Relaxed structures: I4/mmm TaNi2(110) on P63/mmc Ti(0001)

3 cells of TaNi2(110) on 7 of Ti(0001), with [3-31] along [5-4-10]; the film is strained by +1.0% and −0.7% in the plane and +0.2% along its normal. The learned potential PET-MAD placed the film on the substrate, for up to three pairs of terminations. DFT then relaxed up to 6 Å on each side of the interface, with the rest of the substrate held and the rest of the film rigid, and the same atoms of each slab alone.

The interface (36 Ni, 18 Ta and 35 Ti atoms), relaxed in r2SCAN+rVV10:
89
Lattice="-1.465 7.6124 0 -5.86 -5.0749 0 0 0 35.84" pbc="T T F"
Ti -5.869 -1.69 6.713
Ti -2.939 -1.69 6.713
Ti -4.404 0.847 6.713
Ti -1.474 0.847 6.713
Ti -5.869 3.385 6.713
Ti -2.939 3.385 6.713
Ti -1.474 5.922 6.713
Ti -5.86 -3.384 8.885
Ti -4.395 -0.847 8.885
Ti -1.465 -0.847 8.885
Ti -5.86 1.691 8.885
Ti -2.93 1.691 8.885
Ti -4.395 4.228 8.885
Ti -1.465 4.228 8.885
Ti -5.86 -1.692 11.244
Ti -2.93 -1.692 11.244
Ti -4.395 0.846 11.244
Ti -1.465 0.846 11.244
Ti -5.86 3.383 11.244
Ti -2.93 3.383 11.244
Ti -1.465 5.921 11.244
Ti -1.463 -0.889 13.519
Ti -4.405 -0.822 13.505
Ti -2.915 1.73 13.511
Ti -5.773 -3.341 13.552
Ti -5.943 1.736 13.59
Ti -4.411 4.14 13.585
Ti -1.474 4.24 13.597
Ti -1.469 0.844 15.638
Ti -2.955 -1.676 15.689
Ti -4.352 0.853 15.69
Ti -5.875 -1.604 15.852
Ti -2.855 3.394 15.941
Ti -1.54 5.89 15.93
Ti -5.872 3.384 16.051
Ni -2.875 0.066 17.777
Ni -4.708 -1.659 17.982
Ta -0.893 1.802 18.094
Ni -3.388 2.524 18.101
Ni -1.366 4.3 18.14
Ni -1.952 6.952 18.137
Ta -5.356 0.927 18.197
Ta -3.794 5.132 18.198
Ni -5.756 3.496 18.416
Ni -5.767 -2.453 20.244
Ni -1.896 0.888 20.222
Ta -3.816 -0.756 20.321
Ni -6.258 0.048 20.367
Ni -4.328 1.774 20.391
Ta -6.785 2.605 20.43
Ta -2.374 3.436 20.37
Ni -2.816 5.972 20.355
Ni -4.798 4.335 20.485
Ni -4.815 -1.61 22.524
Ni -2.863 0.107 22.538
Ta -5.302 0.926 22.586
Ta -0.914 1.788 22.554
Ni -3.357 2.635 22.589
Ni -5.795 3.464 22.623
Ni -1.398 4.324 22.577
Ta -3.834 5.178 22.6
Ni -1.898 6.857 22.615
Ni -5.8 -2.451 24.795
Ta -3.845 -0.748 24.795
Ni -6.283 0.109 24.795
Ni -1.888 0.955 24.795
Ni -4.335 1.778 24.795
Ta -6.775 2.635 24.795
Ta -2.38 3.481 24.795
Ni -4.818 4.338 24.795
Ni -2.87 6.007 24.795
Ni -4.81 -1.576 27.018
Ni -2.884 0.09 27.022
Ta -5.31 0.947 27.002
Ta -0.915 1.793 27.002
Ni -3.345 2.653 27.018
Ni -5.814 3.473 27.022
Ni -1.419 4.319 27.022
Ta -3.845 5.176 27.002
Ni -1.88 6.883 27.018
Ni -5.812 -2.455 29.131
Ni -6.267 0.114 29.131
Ni -1.872 0.959 29.131
Ni -4.347 1.774 29.131
Ni -4.802 4.343 29.131
Ni -2.882 6.003 29.131
Ta -3.842 -0.746 29.183
Ta -6.772 2.637 29.183
Ta -2.377 3.483 29.183

The strained slab of I4/mmm TaNi2(110) alone (36 Ni and 18 Ta atoms), relaxed in r2SCAN+rVV10:
54
Lattice="-1.465 7.6124 0 -5.86 -5.0749 0 0 0 24" pbc="T T F"
Ta -5.334 0.971 6.463
Ta -0.94 1.817 6.463
Ta -3.869 5.2 6.463
Ni -4.839 -1.554 6.566
Ni -2.907 0.118 6.565
Ni -3.374 2.675 6.566
Ni -5.838 3.501 6.564
Ni -1.442 4.347 6.565
Ni -1.909 6.904 6.565
Ni -5.822 -2.457 8.655
Ta -3.858 -0.735 8.672
Ni -6.268 0.118 8.653
Ni -1.873 0.964 8.653
Ni -4.357 1.772 8.655
Ta -6.788 2.648 8.671
Ta -2.393 3.494 8.672
Ni -4.803 4.348 8.652
Ni -2.892 6.001 8.654
Ni -4.876 -1.541 10.894
Ni -2.916 0.157 10.892
Ta -5.348 0.985 10.892
Ta -0.953 1.831 10.892
Ni -3.41 2.688 10.894
Ni -5.845 3.54 10.891
Ni -1.451 4.387 10.892
Ta -3.883 5.214 10.892
Ni -1.946 6.918 10.893
Ni -5.825 -2.427 13.105
Ta -3.869 -0.724 13.105
Ni -6.307 0.133 13.105
Ni -1.912 0.979 13.105
Ni -4.36 1.802 13.105
Ta -6.799 2.659 13.105
Ta -2.404 3.505 13.105
Ni -4.842 4.362 13.105
Ni -2.895 6.031 13.105
Ni -4.834 -1.552 15.329
Ni -2.908 0.114 15.332
Ta -5.334 0.971 15.312
Ta -0.939 1.817 15.312
Ni -3.369 2.677 15.329
Ni -5.838 3.497 15.332
Ni -1.443 4.343 15.332
Ta -3.869 5.2 15.312
Ni -1.904 6.906 15.329
Ni -5.836 -2.432 17.441
Ni -6.292 0.138 17.441
Ni -1.897 0.983 17.441
Ni -4.371 1.798 17.441
Ni -4.827 4.367 17.441
Ni -2.906 6.027 17.441
Ta -3.866 -0.722 17.493
Ta -6.796 2.661 17.493
Ta -2.401 3.507 17.493
